Relaxed structures from a DFT study of the gas-phase abstraction RhCl3 + H → RhCl2 + HCl

They can include metastable forms and fragments. Learned potentials proposed many of the starting structures.

The products' complex (3 Cl, 1 H and 1 Rh atoms, doublet), relaxed in ωB97X-D3(BJ):
5
pbc="F F F"
Rh -0.119 -0.777 0.412
Cl 1.29 0.603 -0.656
Cl 1.267 -2.451 0.837
Cl -1.736 1.026 -0.011
H -0.702 1.599 -0.582

The reactants' complex (3 Cl, 1 H and 1 Rh atoms, doublet), relaxed in ωB97X-D3(BJ):
5
pbc="F F F"
Rh -0.206 -0.189 -0.168
Cl 1.6 0.678 -0.949
Cl 0.354 -2.177 0.584
Cl -1.81 1.247 -0.616
H 0.062 0.442 1.149
